Relaxed surfaces of TeMg2Se4Cd3 (I-4m2)

Miller indices refer to the conventional cell with roughly a = 4.3 Å, c = 30.5 Å. A slab's termination, or an adsorbate's site, needn't be the most stable one. Unless it was free, the lattice is the bulk crystal's, which may come from another functional.

A (1 1 10) slab (15 Cd, 10 Mg, 20 Se and 5 Te atoms), relaxed in r2SCAN+rVV10:
50
Lattice="6.1448 0 0 0 21.6567 0 0 0 23.2767" pbc="T T F"
Te 3.139 2.14 6.924
Se 2.997 6.379 7.164
Se 3.077 10.706 7.172
Se 3.118 14.969 7.226
Se 3.195 19.234 7.166
Mg 2.043 21.413 7.618
Mg 1.704 4.304 7.714
Cd 1.833 8.563 7.857
Cd 1.844 12.841 7.92
Cd 1.887 17.137 7.878
Mg 4.58 19.209 9.303
Te 6.064 21.544 9.332
Mg 4.455 2.161 9.356
Se 5.998 4.222 9.431
Cd 4.411 6.361 9.371
Cd 4.439 10.682 9.415
Se 5.968 8.518 9.501
Cd 4.458 14.988 9.482
Se 6.004 12.827 9.584
Se 6.067 17.119 9.581
Se 3.002 2.049 11.531
Cd 1.429 4.209 11.564
Se 2.963 6.372 11.625
Cd 1.375 8.512 11.638
Te 3.039 19.34 11.638
Mg 1.453 21.63 11.623
Se 2.963 10.652 11.652
Cd 1.429 12.815 11.712
Se 3.002 14.975 11.746
Mg 1.453 17.051 11.654
Se 6.004 4.196 13.693
Se 6.067 21.561 13.695
Cd 4.458 2.036 13.794
Se 5.968 8.506 13.775
Se 5.998 12.802 13.846
Cd 4.439 6.342 13.861
Cd 4.411 10.663 13.905
Mg 4.455 14.863 13.921
Te 6.064 17.136 13.944
Mg 4.58 19.471 13.973
Cd 1.844 4.182 15.357
Cd 1.833 8.461 15.419
Cd 1.887 21.543 15.399
Mg 1.704 12.72 15.563
Mg 2.043 17.268 15.658
Se 3.118 2.055 16.051
Se 3.077 6.317 16.105
Se 2.997 10.645 16.113
Se 3.195 19.446 16.111
Te 3.139 14.884 16.353

A (100) slab (15 Cd, 10 Mg, 20 Se and 5 Te atoms), relaxed in r2SCAN+rVV10:
50
Lattice="4.345 0 0 0 30.5301 0 0 0 23.0701" pbc="T T F"
Te 0 0 6.852
Se 0 6.059 7.029
Se 0 12.068 6.993
Se 0 24.39 7.033
Se 0 18.363 7.16
Mg 2.173 13.214 7.505
Mg 2.173 1.35 7.683
Cd 2.173 7.276 7.713
Cd 2.173 25.606 7.717
Cd 2.173 19.6 7.774
Mg 0 29.038 9.173
Cd 0 4.732 9.295
Cd 0 10.787 9.283
Te 2.173 15.292 9.29
Mg 0 17.009 9.32
Cd 0 23.105 9.323
Se 2.173 27.636 9.34
Se 2.173 3.194 9.413
Se 2.173 9.258 9.387
Se 2.173 21.579 9.447
Te 0 0.045 11.535
Mg 2.173 1.764 11.535
Se 0 6.193 11.535
Cd 2.173 7.726 11.535
Se 0 12.241 11.535
Mg 2.173 13.66 11.535
Se 0 18.388 11.535
Cd 2.173 19.959 11.535
Se 0 24.607 11.535
Cd 2.173 26.151 11.535
Se 2.173 21.579 13.623
Se 2.173 3.194 13.657
Se 2.173 9.258 13.683
Mg 0 17.009 13.75
Cd 0 23.105 13.747
Se 2.173 27.636 13.73
Cd 0 4.732 13.775
Cd 0 10.787 13.787
Te 2.173 15.292 13.78
Mg 0 29.038 13.897
Cd 2.173 19.6 15.296
Mg 2.173 1.35 15.387
Cd 2.173 7.276 15.357
Cd 2.173 25.606 15.353
Mg 2.173 13.214 15.565
Se 0 18.363 15.911
Se 0 6.059 16.041
Se 0 24.39 16.037
Se 0 12.068 16.077
Te 0 0 16.218

A (001) slab (6 Cd, 4 Mg, 8 Se and 2 Te atoms), relaxed in r2SCAN+rVV10:
20
Lattice="6.1448 0 0 0 6.1448 0 0 0 29.6451" pbc="T T F"
Cd 1.536 1.536 8.517
Se 5.948 3.267 8.63
Se 3.27 5.951 8.63
Cd 4.609 1.536 10.188
Cd 1.536 4.609 10.18
Se 0.026 0.021 11.728
Se 3.046 3.051 11.728
Mg 4.609 4.609 13.091
Mg 1.536 1.536 13.17
Te 3.106 0 14.823
Te 6.111 3.072 14.823
Mg 1.536 4.609 16.475
Mg 4.609 1.536 16.554
Se 3.046 3.094 17.917
Se 0.026 6.124 17.917
Cd 1.536 1.536 19.465
Cd 4.609 4.609 19.458
Se 3.27 0.194 21.015
Se 5.948 2.878 21.015
Cd 1.536 4.609 21.128

A (101) slab (9 Cd, 6 Mg, 12 Se and 3 Te atoms), relaxed in r2SCAN+rVV10 with the first 10 atoms held:
30
Lattice="4.345 0 0 -2.1725 15.4189 0 0 0 26.6472" pbc="T T F"
Se 2.173 8.131 11.492
Cd 0 9.626 11.704
Te 2.173 14.194 12.355
Mg 2.173 0.45 12.593
Se 0 4.839 13.217
Cd 2.173 6.332 13.43
Se 0 10.828 14.07
Mg 2.173 12.214 14.267
Se 2.173 1.53 14.941
Cd 0 3.038 15.156
Se 2.173 8.686 7.115
Te 2.173 14.815 7.782
Cd 0 9.724 7.968
Se 0 5.386 8.731
Mg 2.173 0.638 8.781
Cd 2.173 6.828 9.017
Mg 2.173 12.938 9.792
Se 0 11.541 9.874
Cd 0 3.78 10.688
Se 2.173 2.209 10.777
Se 2.173 7.692 15.747
Cd 0 9.2 16.125
Te 2.173 13.478 16.76
Mg 0 15.171 16.836
Cd 2.173 5.595 17.128
Se 0 4.272 17.623
Mg 2.173 11.202 18.274
Se 0 9.991 18.634
Cd 0 1.951 18.826
Se 2.173 0.696 19.246
